Relaxed structures from a DFT study of interstitial H in amorphous In-Ga-Zn oxide (In:Ga:Zn = 5:1:3)

They can include metastable forms and reference structures, such as a clean host or a free molecule. Learned potentials proposed many of the starting structures, and made any amorphous part.

A periodic cell (Ga8HIn40O96Zn24, charge +1), relaxed in HSE06:
169
Lattice="12.9606 0 0 0 12.9606 0 0 0 12.9606" pbc="T T T"
O 10.473 2.221 0.058
In 11.468 0.338 0.415
In 6.526 4.056 0.431
O 2.037 4.791 0.426
In 2.276 6.946 0.431
Zn 8.031 11.739 0.437
O 4.471 10.405 0.59
Zn 11.231 3.905 0.757
O 6.673 7.686 0.82
O 8.95 9.94 0.843
O 0.39 1.005 0.862
Ga 3.616 3.501 0.919
O 4.706 5.045 0.938
O 10.535 5.774 1.062
O 6.48 12.745 1.215
O 5.305 2.457 1.289
O 9.852 12.353 1.329
Zn 0.86 11.799 1.417
O 11.683 9.039 1.577
Zn 3.01 9.561 1.708
O 0.702 6.773 1.826
O 2.638 12.662 1.752
Ga 10.444 10.527 1.92
Zn 11.717 7.056 2.005
O 3.518 7.555 2.066
O 12.401 3.683 2.237
O 7.281 4.913 2.231
Zn 5.405 11.312 2.222
Zn 1.653 1.353 2.329
In 1.102 4.759 2.304
In 5.433 6.439 2.296
In 7.846 8.785 2.36
O 2.661 3.092 2.478
Zn 9.19 5.509 2.473
Zn 9.423 0.709 2.683
O 1.463 10.346 2.674
In 5.995 1.215 2.811
O 11.969 11.347 2.79
O 11.178 1.369 3.154
O 7.96 1.773 3.32
O 4.016 10.239 3.333
O 6.812 10.412 3.323
O 8.807 7.153 3.429
O 9.515 9.853 3.402
In 12.792 9.411 3.556
Ga 11.57 3.042 3.73
Zn 7.289 3.662 3.705
O 6.22 7.755 3.677
In 2.766 11.913 3.739
O 4.955 12.728 3.748
O 10.086 4.17 3.857
In 2.648 7.173 3.919
O 11.695 7.5 3.942
O 1.059 0.479 4.003
O 4.436 5.665 4.13
In 3.822 3.701 4.187
O 1.742 5.311 4.163
O 5.636 2.72 4.344
In 11.767 12.672 4.324
O 9.628 12.582 4.476
In 5.271 9.352 4.669
In 10.021 8.347 4.846
In 8.303 10.997 4.751
O 1.137 8.226 4.867
Zn 8.49 1.041 5.168
O 12.689 2.955 5.204
In 7.463 6.864 5.171
O 11.55 9.847 5.331
O 2.388 2.882 5.404
O 7.477 4.73 5.352
Ga 0.881 1.496 5.549
O 3.79 8.053 5.506
O 8.017 8.998 5.511
Zn 12.615 7.142 5.674
O 3.133 12.342 5.729
In 9.57 4.559 5.777
In 5.202 12.518 5.841
O 7.334 12.565 5.883
In 1.099 4.509 5.986
O 12.444 0.259 6.182
O 9.424 6.694 6.227
In 4.43 6.109 6.325
O 8.593 2.489 6.358
O 12.228 5.436 6.416
O 5.489 10.462 6.452
In 6.499 3.129 6.643
O 4.623 4.06 6.729
O 1.203 10.521 6.688
O 6.2 7.004 6.822
In 2.1 8.563 6.795
Zn 3.54 2.318 6.902
O 2.364 6.174 6.858
Ga 12.438 9.963 6.923
O 5.238 1.32 7.024
Zn 7.218 9.596 7.193
O 1.81 1.379 7.271
O 12.929 8.218 7.441
O 8.81 10.667 7.444
In 1.98 12.212 7.499
O 9.902 4.392 7.784
Zn 8.095 12.417 7.756
Zn 11.578 12.856 7.879
O 1.063 4.068 8.212
O 11.557 10.91 8.201
In 11.949 4.582 8.309
In 9.255 2.433 8.423
In 9.529 6.504 8.381
O 9.713 0.37 8.544
O 3.084 9.012 8.533
O 3.737 12.138 8.609
O 7.111 2.86 8.704
O 10.378 8.352 8.728
Ga 9.962 10.117 8.727
In 4.7 10.305 8.654
H 4.617 3.145 8.822
O 11.707 2.564 8.891
In 2.314 5.717 8.897
In 6.242 7.149 8.939
O 6.413 9.174 8.864
In 0.803 2.012 8.969
O 6.616 12.218 8.983
O 0.419 12.865 8.959
In 5.134 0.657 9.117
O 4.389 6.229 9.126
O 4.034 2.473 9.212
O 7.815 5.865 9.29
O 11.221 6.01 9.631
In 12.337 7.992 9.577
O 1.264 7.155 9.901
In 7.42 4.047 10.428
O 9.369 2.921 10.475
O 0.437 9.811 10.515
O 9.759 10.631 10.462
Zn 9.82 12.558 10.459
In 2.373 8.81 10.582
O 2.716 4.846 10.749
O 4.107 10.062 10.82
Zn 6.904 11.849 10.842
In 0.154 11.864 10.782
O 0.703 2.483 10.991
In 11.434 2.567 11.027
Zn 3.844 3.252 10.987
Ga 4.45 5.986 10.998
O 6.097 7.253 11.142
O 11.498 0.362 11.194
O 5.427 4.432 11.236
O 5.173 0.057 11.274
O 1.982 12.536 11.541
Zn 1.056 4.327 11.725
O 11.99 7.764 11.675
O 8.382 12.87 11.74
O 9.099 7.6 11.755
Zn 8.902 9.533 11.809
O 11.986 4.466 11.931
In 10.694 6.219 11.851
O 3.643 7.395 11.875
O 7.03 10.289 11.936
Zn 8.787 1.779 12.077
O 7.044 2.502 12.109
In 3.728 11.725 12.098
In 5.399 8.997 12.206
Zn 1.627 1.298 12.345
O 7.983 5.102 12.261
Ga 7.532 6.866 12.262
O 3.263 2.326 12.518
In 12.756 9.307 12.725
Zn 5.826 1.108 12.774
O 1.831 8.974 12.9
O 12.554 11.387 12.878

A periodic cell (Ga8HIn40O96Zn24, charge +1), relaxed in r2SCAN:
169
Lattice="12.9606 0 0 0 12.9606 0 0 0 12.9606" pbc="T T T"
O 10.471 2.252 0.05
O 2.065 4.782 0.428
In 2.283 6.946 0.395
Zn 7.996 11.723 0.401
In 6.567 4.046 0.476
In 11.502 0.38 0.555
O 4.531 10.364 0.622
Zn 11.229 3.935 0.735
O 6.685 7.679 0.827
O 8.925 9.909 0.821
O 0.489 0.973 0.872
Ga 3.649 3.534 0.897
O 4.746 5.077 0.894
O 10.553 5.788 1.055
Zn 1.011 11.855 1.246
O 6.486 12.756 1.222
O 5.338 2.475 1.341
O 9.81 12.332 1.297
O 11.666 9.015 1.558
O 2.802 12.677 1.639
Zn 3.041 9.546 1.697
O 0.708 6.782 1.795
Ga 10.42 10.513 1.877
Zn 11.732 7.055 2
O 3.529 7.564 2.034
O 12.459 3.606 2.144
Zn 5.413 11.321 2.233
Zn 1.776 1.369 2.301
In 1.125 4.752 2.314
O 7.318 4.907 2.277
In 5.43 6.441 2.303
Zn 9.197 5.53 2.422
In 7.843 8.772 2.372
O 2.727 3.125 2.499
O 1.484 10.419 2.569
Zn 9.405 0.617 2.706
O 11.934 11.324 2.741
In 6.055 1.211 2.845
O 11.232 1.247 3.001
O 4.022 10.213 3.335
O 6.799 10.407 3.332
O 8.039 1.75 3.39
O 9.492 9.878 3.389
O 8.86 7.137 3.453
In 12.823 9.444 3.482
Ga 11.604 2.926 3.608
O 6.254 7.724 3.706
In 2.793 11.916 3.694
Zn 7.521 3.656 3.753
O 10.133 4.095 3.772
O 4.948 12.748 3.767
O 1.123 0.469 3.934
In 2.643 7.189 3.891
O 11.705 7.51 3.935
O 4.361 5.672 4.088
O 1.549 5.431 4.191
In 3.926 3.651 4.268
In 11.759 12.565 4.333
O 5.786 2.744 4.379
O 9.629 12.6 4.523
In 5.301 9.354 4.688
O 1.153 8.305 4.821
In 10.056 8.424 4.847
In 8.277 11.007 4.773
O 12.66 2.902 5.134
Zn 8.479 1.032 5.246
In 7.526 6.808 5.186
O 11.569 9.958 5.278
O 2.388 2.892 5.398
O 7.754 4.659 5.419
Ga 0.896 1.465 5.494
O 3.802 8.06 5.501
O 8.028 9 5.538
Zn 12.69 7.116 5.596
In 9.996 4.818 5.675
O 3.111 12.243 5.711
In 5.155 12.522 5.902
O 7.279 12.541 5.867
In 1.086 4.47 5.964
O 12.469 0.201 6.148
O 9.515 6.797 6.246
O 12.148 5.402 6.337
In 4.419 6.153 6.321
O 5.498 10.436 6.497
In 6.458 3.091 6.563
O 4.588 4.087 6.557
O 1.204 10.476 6.731
O 8.329 2.131 6.765
O 2.329 6.209 6.841
O 6.246 6.959 6.822
In 2.11 8.553 6.798
Ga 12.432 9.932 6.893
O 5.141 1.351 7.046
Zn 3.47 2.429 7.092
O 1.747 1.347 7.181
Zn 7.246 9.616 7.221
O 12.896 8.164 7.38
O 8.786 10.754 7.483
In 1.952 12.21 7.477
O 9.977 4.354 7.691
Zn 8.068 12.535 7.768
Zn 11.691 12.819 7.9
O 1.098 4.091 8.18
O 11.597 10.872 8.205
In 12.014 4.592 8.347
In 9.645 2.362 8.371
In 9.541 6.506 8.387
O 3.147 8.892 8.549
O 9.837 0.284 8.584
O 3.701 12.067 8.58
O 10.352 8.38 8.729
Ga 9.962 10.16 8.731
In 4.707 10.275 8.664
O 6.415 3.165 8.809
O 11.803 2.558 8.919
H 5.613 3.71 8.889
In 2.336 5.755 8.893
In 6.275 7.127 8.944
O 6.455 9.166 8.898
O 6.572 12.397 8.979
O 0.457 12.899 8.996
In 1.119 2.017 9.067
O 4.449 6.126 9.098
In 4.921 0.711 9.156
O 3.393 2.199 9.223
O 7.851 5.814 9.3
O 11.225 6.022 9.617
In 12.328 8.043 9.562
O 1.243 7.164 9.902
O 9.309 2.873 10.377
In 7.47 4.042 10.496
O 0.437 9.824 10.503
O 9.86 10.618 10.499
Zn 9.861 12.542 10.503
In 2.379 8.829 10.591
Zn 3.825 3.203 10.813
O 2.719 4.858 10.751
O 4.109 10.099 10.838
In 0.146 11.887 10.807
Zn 6.858 11.914 10.805
Ga 4.462 5.94 11.008
O 0.725 2.507 11.064
In 11.492 2.534 11.05
O 6.117 7.215 11.141
O 5.417 4.373 11.236
O 5.15 0.077 11.311
O 11.505 0.377 11.273
O 1.98 12.531 11.597
Zn 1.067 4.356 11.735
O 9.096 7.616 11.717
O 11.996 7.768 11.665
O 8.377 12.855 11.717
In 10.688 6.23 11.833
O 3.661 7.39 11.839
Zn 8.905 9.551 11.784
O 11.988 4.483 11.906
O 7.04 10.329 11.884
Zn 8.81 1.731 12.087
O 7.085 2.494 12.138
In 5.418 9 12.173
In 3.736 11.749 12.213
O 8.04 5.109 12.308
Ga 7.551 6.871 12.28
Zn 1.72 1.335 12.351
O 3.363 2.35 12.486
In 12.758 9.318 12.716
Zn 5.763 1.158 12.793
O 1.852 8.993 12.88
O 12.555 11.398 12.889

A periodic cell (Ga8HIn40O96Zn24, charge +1), relaxed in HSE06:
169
Lattice="12.9606 0 0 0 12.9606 0 0 0 12.9606" pbc="T T T"
O 10.494 2.238 0.017
O 2.07 4.793 0.431
In 2.294 6.946 0.41
Zn 8.017 11.74 0.406
In 11.509 0.355 0.482
In 6.561 4.042 0.481
O 4.509 10.375 0.577
Zn 11.256 3.923 0.73
O 6.689 7.678 0.833
O 8.923 9.933 0.832
O 0.463 0.974 0.876
Ga 3.649 3.529 0.909
O 4.755 5.065 0.918
O 10.565 5.782 1.053
Zn 1.029 11.865 1.248
O 6.495 12.759 1.225
O 5.336 2.469 1.336
O 9.849 12.349 1.302
O 11.674 9.033 1.554
Zn 3.033 9.561 1.689
O 2.768 12.718 1.732
O 0.714 6.77 1.79
Ga 10.426 10.521 1.891
Zn 11.743 7.067 2.001
O 3.523 7.566 2.05
O 12.462 3.623 2.168
Zn 5.4 11.334 2.217
Zn 1.728 1.381 2.341
In 1.131 4.756 2.31
O 7.327 4.897 2.267
In 5.423 6.442 2.31
Zn 9.203 5.54 2.429
In 7.842 8.768 2.364
O 2.721 3.138 2.508
O 1.473 10.414 2.579
Zn 9.426 0.647 2.705
In 6.05 1.22 2.84
O 11.92 11.316 2.793
O 11.218 1.294 3.076
O 4.021 10.239 3.317
O 6.787 10.384 3.306
O 8.023 1.751 3.387
O 9.483 9.869 3.381
O 8.841 7.148 3.457
In 12.812 9.457 3.498
Ga 11.611 2.97 3.644
O 6.238 7.714 3.715
In 2.783 11.924 3.711
Zn 7.5 3.663 3.754
O 10.148 4.135 3.8
O 4.979 12.753 3.775
In 2.623 7.182 3.889
O 11.69 7.526 3.932
O 1.098 0.481 3.98
O 4.345 5.662 4.083
O 1.542 5.432 4.185
In 3.915 3.649 4.274
In 11.745 12.606 4.336
O 5.769 2.749 4.374
O 9.611 12.585 4.503
In 5.275 9.351 4.66
In 8.254 11.005 4.725
O 1.144 8.301 4.815
In 10.043 8.43 4.843
Zn 8.466 1.017 5.239
O 12.671 2.934 5.161
In 7.521 6.826 5.194
O 11.563 9.914 5.304
O 2.391 2.915 5.423
O 7.746 4.679 5.41
Ga 0.869 1.48 5.523
O 3.783 8.059 5.482
O 8.035 9.018 5.529
Zn 12.667 7.13 5.599
In 9.966 4.838 5.69
O 3.133 12.232 5.713
In 5.172 12.521 5.886
O 7.292 12.509 5.874
In 1.088 4.49 5.966
O 12.427 0.232 6.156
O 12.151 5.413 6.349
In 4.415 6.149 6.288
O 9.503 6.809 6.262
O 5.482 10.428 6.464
In 6.461 3.095 6.559
O 4.607 4.092 6.558
O 8.335 2.149 6.744
O 1.201 10.486 6.729
O 2.345 6.198 6.84
O 6.229 6.94 6.813
In 2.093 8.551 6.778
Ga 12.434 9.932 6.906
O 5.149 1.341 7.038
Zn 3.481 2.432 7.094
O 1.748 1.335 7.184
Zn 7.236 9.635 7.209
O 12.911 8.171 7.39
In 1.97 12.205 7.469
O 8.779 10.726 7.551
O 9.982 4.355 7.688
Zn 8.088 12.517 7.773
Zn 11.698 12.814 7.913
O 1.094 4.091 8.18
O 11.599 10.868 8.216
In 12.015 4.588 8.336
In 9.635 2.37 8.364
In 9.557 6.506 8.4
O 3.103 8.878 8.532
O 9.842 0.303 8.583
In 4.668 10.221 8.615
O 3.703 12.03 8.589
O 6.441 3.217 8.786
O 10.379 8.365 8.754
Ga 9.98 10.14 8.761
O 11.798 2.569 8.921
H 5.634 3.743 8.865
In 2.342 5.75 8.883
In 6.269 7.111 8.934
O 6.409 9.141 8.86
O 6.598 12.442 8.989
O 0.488 12.891 9.003
In 4.919 0.681 9.132
In 1.124 2.015 9.06
O 4.443 6.141 9.109
O 3.409 2.168 9.224
O 7.864 5.842 9.308
O 11.237 6.008 9.615
In 12.344 8.026 9.567
O 1.245 7.144 9.897
O 9.296 2.883 10.358
In 7.465 4.056 10.496
O 0.456 9.815 10.504
O 9.869 10.609 10.52
Zn 9.871 12.532 10.494
In 2.372 8.792 10.588
O 2.722 4.849 10.729
Zn 3.827 3.194 10.811
O 4.108 10.043 10.801
In 0.176 11.871 10.8
Zn 6.88 11.916 10.8
In 11.502 2.535 11.035
Ga 4.455 5.933 11.003
O 0.729 2.49 11.052
O 6.119 7.224 11.142
O 11.529 0.366 11.242
O 5.415 4.374 11.227
O 5.151 0.074 11.299
Zn 1.085 4.338 11.734
O 12.007 7.775 11.663
O 1.98 12.497 11.656
O 8.396 12.858 11.72
In 10.718 6.237 11.846
O 3.657 7.372 11.846
O 9.109 7.598 11.757
Zn 8.906 9.539 11.801
O 11.991 4.476 11.9
O 7.035 10.318 11.869
Zn 8.811 1.748 12.058
O 7.085 2.501 12.146
In 3.763 11.7 12.1
In 5.426 8.994 12.16
O 8.005 5.104 12.305
Ga 7.546 6.867 12.281
Zn 1.721 1.323 12.366
O 3.343 2.366 12.492
In 12.767 9.317 12.72
Zn 5.783 1.144 12.791
O 1.846 8.97 12.873
O 12.571 11.39 12.882

A periodic cell (Ga8HIn40O96Zn24, charge +1), relaxed in r2SCAN:
169
Lattice="12.9606 0 0 0 12.9606 0 0 0 12.9606" pbc="T T T"
O 10.486 2.213 0.096
O 2.054 4.808 0.39
In 2.272 6.964 0.385
Zn 8.01 11.72 0.396
In 6.564 4.042 0.484
In 11.493 0.357 0.557
O 4.514 10.352 0.61
Zn 11.189 3.913 0.73
Ga 3.622 3.536 0.831
O 6.695 7.677 0.826
O 8.941 9.914 0.824
O 0.474 0.982 0.864
O 4.737 5.067 0.893
O 10.524 5.778 1.062
O 6.433 12.706 1.146
O 5.298 2.464 1.285
Zn 1.018 11.837 1.252
O 9.79 12.347 1.336
O 11.663 9.021 1.583
Zn 3.017 9.547 1.692
O 2.787 12.677 1.683
O 0.691 6.797 1.801
Ga 10.417 10.523 1.911
Zn 11.698 7.056 2.004
O 3.522 7.554 2.031
O 12.368 3.678 2.201
In 1.064 4.77 2.247
Zn 5.415 11.267 2.221
Zn 1.729 1.348 2.315
O 7.289 4.864 2.311
In 5.442 6.456 2.283
O 2.65 3.112 2.404
In 7.85 8.786 2.374
Zn 9.189 5.496 2.459
O 1.472 10.408 2.604
Zn 9.367 0.665 2.728
In 5.984 1.135 2.717
O 11.928 11.336 2.775
O 11.188 1.29 3.048
O 4.022 10.204 3.319
O 7.899 1.734 3.391
O 8.833 7.126 3.434
O 9.497 9.857 3.408
O 6.818 10.431 3.351
In 12.806 9.435 3.517
Ga 11.549 2.969 3.666
O 6.249 7.765 3.675
In 2.797 11.91 3.716
Zn 7.467 3.609 3.784
O 10.021 4.066 3.839
O 4.983 12.72 3.799
In 2.658 7.201 3.899
O 11.708 7.481 3.946
O 1.122 0.484 3.976
In 3.653 3.843 4.146
O 1.77 5.29 4.119
O 4.462 5.725 4.12
O 5.456 2.692 4.239
In 11.744 12.61 4.342
O 9.603 12.609 4.512
In 5.297 9.366 4.687
O 1.129 8.236 4.837
In 10.039 8.351 4.85
In 8.302 10.995 4.811
H 5.326 2.16 5.051
O 12.684 2.941 5.13
In 7.486 6.829 5.166
Zn 8.48 1.038 5.28
O 11.537 9.9 5.303
O 7.519 4.684 5.406
Ga 0.879 1.486 5.529
O 2.409 2.943 5.479
O 3.795 8.081 5.508
O 8.046 8.975 5.532
Zn 12.605 7.138 5.684
O 3.155 12.216 5.72
In 9.704 4.56 5.802
In 5.189 12.498 5.938
O 7.323 12.567 5.942
In 1.054 4.517 5.972
O 12.423 0.258 6.165
O 9.452 6.674 6.228
O 8.629 2.497 6.436
O 12.155 5.407 6.403
In 4.437 6.176 6.362
O 5.549 10.427 6.489
O 1.171 10.521 6.643
O 4.691 4.137 6.688
O 2.33 6.21 6.819
O 6.243 7.051 6.828
In 2.093 8.591 6.784
O 5.259 1.459 6.922
In 6.591 3.298 6.923
Ga 12.41 9.98 6.91
Zn 3.525 2.498 7.103
O 1.782 1.328 7.175
Zn 7.259 9.539 7.222
O 12.904 8.217 7.411
O 8.808 10.689 7.454
In 1.972 12.198 7.476
O 9.931 4.372 7.834
Zn 8.08 12.429 7.82
Zn 11.658 12.924 7.934
O 1.101 4.081 8.196
O 11.577 10.943 8.209
In 11.984 4.524 8.364
In 9.55 6.497 8.391
In 9.353 2.391 8.484
O 3.101 9.035 8.522
O 3.777 12.129 8.495
O 9.746 0.325 8.59
O 10.374 8.37 8.714
Ga 9.98 10.148 8.732
In 4.75 10.319 8.667
O 7.153 2.742 8.846
O 11.809 2.486 8.895
In 2.321 5.748 8.874
O 6.476 9.182 8.922
In 1.106 2.01 9.036
In 6.28 7.147 8.959
O 6.542 12.285 8.967
O 0.479 12.883 8.996
In 5.018 0.746 9.109
O 4.398 6.262 9.092
O 3.471 2.188 9.165
O 7.814 5.785 9.244
O 11.25 6.017 9.632
In 12.337 8.015 9.578
O 1.27 7.178 9.896
O 9.436 2.929 10.526
In 7.456 4.022 10.49
O 0.425 9.819 10.515
O 9.831 10.617 10.491
Zn 9.849 12.542 10.506
In 2.385 8.849 10.568
Zn 3.861 3.211 10.737
O 2.736 4.856 10.724
O 4.124 10.103 10.823
In 0.143 11.88 10.808
Zn 6.863 11.893 10.818
O 0.745 2.492 11.043
In 11.511 2.516 11.038
Ga 4.451 5.952 10.979
O 6.122 7.211 11.146
O 5.421 4.381 11.174
O 5.157 0.072 11.264
O 11.503 0.351 11.269
O 1.975 12.501 11.636
Zn 1.075 4.349 11.695
O 9.105 7.598 11.7
O 12.014 7.747 11.689
O 8.367 12.864 11.718
In 10.703 6.203 11.831
O 3.664 7.402 11.838
Zn 8.906 9.533 11.788
O 12.015 4.466 11.931
O 7.042 10.31 11.896
Zn 8.829 1.746 12.102
O 7.091 2.495 12.154
In 5.414 8.986 12.171
In 3.759 11.742 12.186
Zn 1.718 1.328 12.342
O 8.019 5.101 12.31
Ga 7.559 6.866 12.28
O 3.358 2.359 12.415
Zn 5.748 1.176 12.717
In 12.749 9.313 12.733
O 1.848 9.008 12.89
O 12.551 11.392 12.909

A periodic cell (Ga8HIn40O96Zn24, charge +1), relaxed in HSE06:
169
Lattice="12.9606 0 0 0 12.9606 0 0 0 12.9606" pbc="T T T"
O 10.512 2.199 0.073
O 2.056 4.822 0.391
In 2.286 6.965 0.401
Zn 8.03 11.731 0.394
In 11.497 0.329 0.476
In 6.55 4.039 0.481
O 4.497 10.357 0.576
Zn 11.216 3.902 0.729
Ga 3.616 3.534 0.832
O 6.698 7.675 0.839
O 8.937 9.936 0.837
O 0.452 0.965 0.867
O 4.738 5.055 0.922
O 10.53 5.771 1.062
O 6.446 12.707 1.149
O 5.296 2.455 1.275
Zn 1.025 11.844 1.256
O 9.828 12.363 1.338
O 11.67 9.04 1.575
Zn 3.01 9.557 1.692
O 0.691 6.791 1.786
O 2.76 12.704 1.752
Ga 10.422 10.529 1.923
Zn 11.702 7.07 1.999
O 3.518 7.553 2.05
O 12.376 3.687 2.221
In 1.061 4.782 2.236
Zn 5.405 11.274 2.207
Zn 1.686 1.353 2.339
O 7.284 4.863 2.297
In 5.441 6.456 2.291
O 2.633 3.12 2.396
In 7.85 8.782 2.37
Zn 9.191 5.498 2.472
O 1.461 10.406 2.615
Zn 9.385 0.699 2.721
In 5.98 1.136 2.702
O 11.913 11.324 2.83
O 11.167 1.345 3.126
O 4.019 10.228 3.31
O 6.808 10.408 3.331
O 7.879 1.746 3.382
O 8.815 7.135 3.437
O 9.491 9.848 3.402
In 12.796 9.444 3.531
Ga 11.56 3.018 3.705
O 6.237 7.755 3.689
In 2.786 11.918 3.728
Zn 7.383 3.62 3.777
O 5.007 12.727 3.796
O 10.043 4.113 3.867
In 2.652 7.19 3.904
O 11.7 7.498 3.939
O 1.102 0.499 4.009
In 3.62 3.841 4.123
O 1.766 5.291 4.107
O 4.45 5.704 4.118
O 5.422 2.699 4.22
In 11.727 12.652 4.339
O 9.584 12.602 4.488
In 5.276 9.362 4.664
O 1.133 8.236 4.83
In 10.031 8.348 4.842
In 8.287 10.993 4.767
H 5.31 2.181 5.036
O 12.7 2.974 5.158
In 7.485 6.851 5.176
Zn 8.457 1.034 5.258
O 11.539 9.843 5.332
O 7.481 4.693 5.401
O 2.423 2.966 5.498
O 3.788 8.075 5.493
O 8.058 8.992 5.531
Ga 0.854 1.501 5.55
Zn 12.601 7.159 5.681
O 3.172 12.222 5.718
In 9.616 4.543 5.806
In 5.205 12.498 5.911
O 7.33 12.539 5.933
In 1.082 4.535 5.985
O 12.394 0.277 6.165
O 9.438 6.665 6.231
In 4.45 6.16 6.33
O 8.597 2.493 6.431
O 12.223 5.441 6.436
O 5.527 10.424 6.46
O 1.177 10.526 6.648
O 4.713 4.14 6.725
O 2.366 6.199 6.82
O 6.235 7.031 6.827
In 2.088 8.587 6.767
O 5.263 1.44 6.924
In 6.581 3.284 6.939
Ga 12.42 9.976 6.924
Zn 3.537 2.504 7.112
O 1.775 1.33 7.176
Zn 7.248 9.569 7.213
O 12.93 8.227 7.427
O 8.799 10.677 7.514
In 1.975 12.206 7.46
O 9.956 4.366 7.809
Zn 8.088 12.429 7.818
Zn 11.657 12.916 7.937
O 1.12 4.085 8.208
O 11.577 10.938 8.212
In 12.003 4.532 8.347
In 9.573 6.49 8.387
In 9.35 2.411 8.483
O 3.075 8.992 8.512
O 3.744 12.071 8.523
O 9.748 0.354 8.584
In 4.707 10.261 8.626
O 10.398 8.355 8.723
O 7.204 2.811 8.841
Ga 9.994 10.128 8.751
O 11.832 2.512 8.902
In 2.341 5.752 8.87
O 6.431 9.164 8.89
In 1.095 2.014 9.03
In 6.283 7.136 8.956
O 6.549 12.32 8.967
O 0.498 12.88 8.996
In 4.975 0.689 9.102
O 4.407 6.271 9.113
O 3.485 2.158 9.171
O 7.843 5.823 9.263
O 11.26 6.005 9.627
In 12.352 7.998 9.575
O 1.271 7.154 9.901
O 9.452 2.938 10.52
In 7.464 4.046 10.498
O 0.447 9.812 10.512
O 9.834 10.61 10.5
Zn 9.856 12.536 10.49
In 2.379 8.813 10.568
Zn 3.864 3.208 10.735
O 2.747 4.853 10.711
O 4.116 10.055 10.796
In 0.171 11.865 10.794
Zn 6.878 11.889 10.807
O 0.746 2.48 11.038
In 11.519 2.525 11.026
Ga 4.453 5.949 10.983
O 11.524 0.341 11.233
O 5.427 4.384 11.177
O 6.131 7.222 11.153
O 5.152 0.059 11.261
Zn 1.094 4.337 11.691
O 9.12 7.584 11.747
O 12.011 7.764 11.676
O 1.974 12.474 11.678
O 8.382 12.866 11.715
In 10.73 6.211 11.84
Zn 8.91 9.524 11.802
O 12.018 4.467 11.929
O 3.668 7.389 11.852
O 7.038 10.299 11.883
Zn 8.837 1.76 12.08
In 3.77 11.699 12.105
O 7.099 2.502 12.16
In 5.419 8.983 12.159
Zn 1.715 1.316 12.35
O 7.988 5.1 12.314
Ga 7.558 6.865 12.289
O 3.337 2.375 12.415
Zn 5.779 1.159 12.711
In 12.758 9.31 12.732
O 1.842 8.986 12.886
O 12.562 11.381 12.896
